Relaxed structures from a DFT study of these cases:
- W on Ni's site in NiSi (Pnma)
- W on Si's site in NiSi (Pnma)

They can include metastable forms and reference structures, such as a clean host or a free molecule. Learned potentials proposed many of the starting structures, and made any amorphous part.

A periodic cell (Ni95Si96W), relaxed in r2SCAN:
192
Lattice="-10.2237 10.0283 0 10.2237 10.0283 0 0 -10.0283 -11.1466" pbc="T T T"
Si 0.905 -5.841 -10.677
Si -4.203 -2.507 -10.679
Si 0.908 -2.507 -10.692
Si 6.034 -2.507 -10.675
Si -9.299 0.836 -10.682
Si -4.204 0.846 -10.683
Si 0.905 0.827 -10.677
Si 6.038 0.819 -10.668
Si -4.186 4.195 -10.668
Si 0.925 4.178 -10.682
Si 6.019 4.169 -10.683
Si 0.924 7.521 -10.677
Ni -2.604 -4.179 -10.088
Ni 2.494 -4.181 -10.061
Ni -7.698 -0.836 -10.092
Ni -2.604 -0.835 -10.088
Ni 2.494 -0.833 -10.061
Ni 7.636 -0.844 -10.079
Ni -7.704 2.52 -10.099
Ni -2.592 2.502 -10.093
Ni 2.52 2.495 -10.099
Ni 7.632 2.512 -10.093
Ni -2.588 5.858 -10.079
Ni 2.526 5.851 -10.092
Ni -0.039 -7.523 -9.415
Ni -0.045 -4.168 -9.408
Ni -5.15 -0.829 -9.416
Ni -0.045 -0.846 -9.408
Ni 5.072 -0.829 -9.361
Ni -5.149 2.516 -9.42
Ni -0.039 2.508 -9.415
Ni 5.075 2.498 -9.42
Ni -5.152 5.843 -9.361
Ni -0.034 5.846 -9.413
Ni 5.073 5.844 -9.416
Ni -0.034 9.196 -9.413
Si -1.638 -5.848 -8.829
Si -1.652 -2.507 -8.81
Si 3.472 -2.507 -8.81
Si -6.759 0.845 -8.836
Si -1.638 0.834 -8.829
Si 3.468 0.84 -8.808
Si 8.582 0.837 -8.824
Si -6.756 4.174 -8.808
Si -1.642 4.177 -8.824
Si 3.464 4.169 -8.836
Si -1.635 7.521 -8.821
Si 3.479 7.521 -8.818
Si 1.634 -4.178 -7.879
Si -3.476 -0.838 -7.886
Si 1.634 -0.836 -7.879
Si -8.581 2.51 -7.903
Si -3.466 2.512 -7.908
Si 1.643 2.504 -7.903
Si 6.758 2.503 -7.908
Si -3.462 5.845 -7.88
Si 1.644 5.852 -7.896
Si 6.748 5.852 -7.886
Si -3.462 9.197 -7.88
Si 1.644 9.191 -7.896
Ni 0.042 -5.855 -7.309
Ni 0.036 -2.507 -7.299
Ni 0.042 0.841 -7.309
Ni 5.152 0.84 -7.296
Ni -5.071 0.852 -7.341
Ni -5.072 4.174 -7.296
Ni 0.038 4.175 -7.314
Ni 5.152 4.162 -7.341
Ni -5.073 7.521 -7.289
Ni 0.038 7.521 -7.31
Ni 5.147 7.521 -7.284
Ni 0.038 10.867 -7.314
Ni -2.532 -2.507 -6.603
Ni 2.597 -2.507 -6.616
Ni -2.503 0.843 -6.641
Ni 2.596 0.839 -6.618
Ni -7.628 4.175 -6.618
Ni -2.518 4.168 -6.621
Ni 2.588 4.174 -6.64
Ni 7.721 4.171 -6.641
Ni -2.52 7.521 -6.624
Ni 2.597 7.521 -6.626
Ni -2.518 10.874 -6.621
Ni 2.588 10.869 -6.64
Si 4.2 5.825 -6.05
Si 4.2 9.218 -6.05
Si -0.901 -4.184 -6.046
Si -0.901 -0.831 -6.046
Si 4.2 -0.833 -6.032
Si -6.032 2.501 -6.044
Si -0.913 2.508 -6.037
Si 4.192 2.513 -6.044
Si -6.024 5.848 -6.032
Si -0.926 5.845 -6.048
Si -0.926 9.197 -6.048
Si -0.913 12.534 -6.037
Si -4.191 0.862 -5.159
Si 6.033 4.152 -5.159
Si 0.921 -2.507 -5.1
Si 0.918 0.844 -5.111
Si -4.203 4.165 -5.103
Si 0.899 4.169 -5.127
Si -4.2 7.521 -5.102
Si 0.897 7.521 -5.121
Si -4.203 10.877 -5.103
Si 0.899 10.874 -5.127
Si 0.918 14.198 -5.111
Si 6.02 7.521 -5.035
Ni 2.476 5.822 -4.565
Ni 2.476 9.22 -4.565
Ni -2.567 -0.811 -4.537
Ni 2.524 -0.829 -4.515
Ni -2.593 2.509 -4.517
Ni 2.518 2.512 -4.516
Ni -7.7 5.843 -4.515
Ni -2.604 5.844 -4.519
Ni 7.656 5.825 -4.537
Ni -2.604 9.198 -4.519
Ni -2.593 12.534 -4.517
Ni 2.518 12.531 -4.516
Ni -0.065 5.844 -3.854
Ni 5.077 5.757 -3.911
Ni -0.065 9.199 -3.854
Ni 5.077 9.286 -3.911
Ni -0.02 -0.823 -3.844
Ni -5.154 2.482 -3.839
Ni -0.036 2.515 -3.838
Ni 5.07 2.532 -3.839
Ni -5.15 5.845 -3.835
Ni -5.15 9.197 -3.835
Ni -0.036 12.527 -3.838
Ni -0.02 15.866 -3.844
Si 3.376 7.521 -3.373
Si 3.478 0.846 -3.251
Si -6.745 4.168 -3.251
Si -1.651 7.521 -3.252
Si 8.613 7.521 -3.288
Si -1.618 0.856 -3.249
Si -1.651 4.176 -3.247
Si 3.45 4.193 -3.244
Si -6.751 7.521 -3.25
Si 3.45 10.849 -3.244
Si -1.651 10.866 -3.247
Si -1.618 14.187 -3.249
Si 6.854 5.765 -2.364
Si 6.854 9.277 -2.364
Si -3.496 2.485 -2.313
Si 1.643 2.518 -2.319
Si -3.473 5.845 -2.317
Si 1.618 5.832 -2.347
Si -8.573 9.198 -2.315
Si -3.473 9.197 -2.317
Si 1.618 9.211 -2.347
Si 1.643 12.524 -2.319
Si -3.496 12.558 -2.313
Si 1.65 15.873 -2.315
W 5.212 7.521 -1.883
Ni 0.061 0.845 -1.731
Ni -5.073 4.167 -1.73
Ni 0.027 4.182 -1.733
Ni 5.144 4.286 -1.718
Ni -5.073 7.521 -1.73
Ni 0.036 7.521 -1.741
Ni 5.144 10.756 -1.718
Ni -5.073 10.876 -1.73
Ni 0.027 10.86 -1.733
Ni 0.061 14.197 -1.731
Ni 0.049 17.55 -1.736
Ni -2.526 4.166 -1.053
Ni -7.624 7.521 -1.052
Ni -2.524 7.521 -1.053
Ni 2.539 7.521 -1.103
Ni 7.794 7.521 -1.086
Ni -7.616 10.881 -1.052
Ni -2.526 10.876 -1.053
Ni 2.608 14.19 -1.052
Ni 2.582 4.188 -1.045
Ni 2.582 10.855 -1.045
Ni 7.733 10.896 -1.033
Ni -2.491 14.175 -1.033
Si -0.901 2.513 -0.456
Si -6.024 5.846 -0.467
Si -0.926 5.851 -0.461
Si -6.024 9.197 -0.467
Si -0.926 9.191 -0.461
Si 9.319 9.198 -0.461
Si -0.901 12.529 -0.456
Si 4.209 12.49 -0.478
Si -6.015 12.581 -0.478
Si -0.904 15.872 -0.461
Si 4.166 5.877 -0.384
Si 4.166 9.166 -0.384

A periodic cell (Ni96Si95W), relaxed in r2SCAN:
192
Lattice="-10.2237 10.0283 0 10.2237 10.0283 0 0 -10.0283 -11.1466" pbc="T T T"
Si 0.903 -5.857 -10.668
Si -4.193 -2.507 -10.673
Si 0.923 -2.507 -10.693
Si 6.024 -2.507 -10.736
Si -9.307 0.815 -10.676
Si -4.188 0.834 -10.667
Si 0.903 0.843 -10.668
Si 6.022 0.843 -10.691
Si -4.201 4.171 -10.691
Si 0.917 4.199 -10.676
Si 6.036 4.18 -10.667
Si 0.904 7.521 -10.713
Ni -2.591 -4.17 -10.073
Ni 2.524 -4.178 -10.11
Ni -7.699 -0.86 -10.086
Ni -2.591 -0.845 -10.073
Ni 2.524 -0.836 -10.11
Ni 7.621 -0.845 -10.105
Ni -7.717 2.494 -10.086
Ni -2.592 2.513 -10.096
Ni 2.506 2.52 -10.086
Ni 7.632 2.501 -10.096
Ni -2.602 5.859 -10.105
Ni 2.525 5.874 -10.086
Ni -0.037 -7.541 -9.413
Ni -0.036 -4.174 -9.414
Ni -5.137 -0.838 -9.391
Ni -0.036 -0.84 -9.414
Ni 5.074 -0.846 -9.442
Ni -5.153 2.509 -9.409
Ni -0.037 2.527 -9.413
Ni 5.07 2.505 -9.409
Ni -5.15 5.861 -9.442
Ni -0.037 5.868 -9.416
Ni 5.087 5.853 -9.391
Ni -0.037 9.175 -9.416
Si -1.632 -5.856 -8.834
Si -1.642 -2.507 -8.797
Si 3.474 -2.507 -8.837
Si -6.753 0.826 -8.823
Si -1.632 0.842 -8.834
Si 3.471 0.834 -8.837
Si 8.584 0.82 -8.829
Si -6.752 4.18 -8.837
Si -1.64 4.194 -8.829
Si 3.47 4.188 -8.823
Si -1.65 7.521 -8.824
Si 3.498 7.521 -8.783
Si 1.65 -4.179 -7.911
Si 1.65 -0.835 -7.911
Si -8.574 2.489 -7.894
Si -3.461 2.525 -7.911
Si 1.65 2.525 -7.894
Si 6.763 2.489 -7.911
Si -3.477 5.852 -7.909
Si 1.649 5.875 -7.892
Si -3.477 9.19 -7.909
Si 1.649 9.168 -7.892
Si -3.469 -0.839 -7.848
Si 6.755 5.853 -7.848
Ni 0.054 -5.872 -7.322
Ni 0.054 -2.507 -7.314
Ni 5.148 0.832 -7.313
Ni -5.067 0.876 -7.322
Ni 0.054 0.858 -7.322
Ni 5.157 4.139 -7.322
Ni -5.076 4.182 -7.313
Ni 0.044 4.201 -7.31
Ni -5.071 7.521 -7.313
Ni 0.026 7.521 -7.304
Ni 0.044 10.841 -7.31
Ni 5.182 7.521 -7.229
Ni -2.502 -2.507 -6.558
Ni 2.6 -2.507 -6.637
Ni 2.596 0.829 -6.639
Ni -2.492 0.867 -6.649
Ni 7.732 4.147 -6.649
Ni -7.628 4.185 -6.639
Ni -2.52 4.187 -6.631
Ni 2.603 4.196 -6.625
Ni -2.526 7.521 -6.629
Ni 2.617 7.521 -6.601
Ni 2.603 10.846 -6.625
Ni -2.52 10.855 -6.631
Si -0.871 -4.195 -6.068
Si -0.871 -0.819 -6.068
Si 4.2 -0.836 -6.039
Si -6.041 2.52 -6.042
Si -0.898 2.529 -6.04
Si 4.183 2.495 -6.042
Si -6.024 5.85 -6.039
Si 4.231 5.817 -6.009
Si -0.916 5.859 -6.029
Si -0.916 9.183 -6.029
Si 4.231 9.226 -6.009
Si -0.898 12.513 -6.04
Si -4.177 0.854 -5.154
Si 6.047 4.16 -5.154
Si 0.929 -2.507 -5.117
Si 0.914 0.838 -5.119
Si -4.2 4.171 -5.109
Si 0.91 4.177 -5.113
Si -4.201 7.521 -5.111
Si 0.926 7.521 -5.098
Si -4.2 10.872 -5.109
Si 0.91 10.865 -5.113
Si 0.914 14.205 -5.119
W 5.913 7.521 -4.79
Ni -2.52 -0.739 -4.569
Ni 7.704 5.753 -4.569
Ni 2.52 -0.833 -4.523
Ni -2.588 2.512 -4.524
Ni 2.503 2.471 -4.525
Ni -7.704 5.847 -4.523
Ni -2.599 5.846 -4.515
Ni 2.49 5.813 -4.513
Ni -2.599 9.196 -4.515
Ni 2.49 9.229 -4.513
Ni -2.588 12.53 -4.524
Ni 2.503 12.571 -4.525
Ni -0.018 -0.838 -3.86
Ni -0.018 15.881 -3.86
Ni -5.148 2.484 -3.845
Ni -0.038 2.511 -3.838
Ni 5.075 2.53 -3.845
Ni 4.961 5.591 -3.762
Ni -5.146 5.846 -3.839
Ni -0.055 5.848 -3.834
Ni -5.146 9.196 -3.839
Ni -0.055 9.195 -3.834
Ni 4.961 9.452 -3.762
Ni -0.038 12.532 -3.838
Si 8.516 7.521 -3.36
Si -1.647 7.521 -3.251
Si 3.455 7.521 -3.301
Si 3.48 0.831 -3.242
Si -1.614 0.855 -3.244
Si 3.377 4.093 -3.197
Si -6.744 4.183 -3.242
Si -1.641 4.177 -3.243
Si -6.741 7.521 -3.25
Si -1.641 10.865 -3.243
Si 3.377 10.95 -3.197
Si -1.614 14.187 -3.244
Si 6.739 5.832 -2.401
Si 6.739 9.211 -2.401
Si -3.46 2.508 -2.318
Si 1.625 2.481 -2.302
Si -3.471 5.845 -2.318
Si 1.638 5.851 -2.324
Si -8.585 9.174 -2.329
Si -3.471 9.197 -2.318
Si 1.638 9.191 -2.324
Si -3.46 12.535 -2.318
Si 1.625 12.561 -2.302
Si 1.639 15.896 -2.329
Ni 5.174 7.521 -1.831
Ni -0.005 17.55 -1.772
Ni 0.044 0.82 -1.726
Ni 5.134 4.115 -1.702
Ni -5.07 4.173 -1.723
Ni 0.035 4.176 -1.722
Ni -5.059 7.521 -1.728
Ni 0.033 7.521 -1.734
Ni -5.07 10.869 -1.723
Ni 0.035 10.867 -1.722
Ni 5.134 10.927 -1.702
Ni 0.044 14.223 -1.726
Ni -7.622 7.521 -1.056
Ni -2.515 7.521 -1.05
Ni 2.608 7.521 -1.072
Ni 7.691 7.521 -1.114
Ni 7.707 10.843 -1.067
Ni -2.516 14.228 -1.067
Ni -2.516 4.183 -1.046
Ni 2.578 4.166 -1.032
Ni -7.63 10.835 -1.046
Ni -2.516 10.86 -1.046
Ni 2.578 10.877 -1.032
Ni 2.594 14.235 -1.046
Si -0.918 2.494 -0.466
Si 4.203 5.846 -0.502
Si -6.013 5.856 -0.45
Si -0.915 5.852 -0.455
Si -6.013 9.186 -0.45
Si -0.915 9.19 -0.455
Si 4.203 9.197 -0.502
Si 9.301 9.176 -0.47
Si -0.918 12.548 -0.466
Si -0.923 15.895 -0.47
Si -6.038 12.512 -0.438
Si 4.185 12.559 -0.438
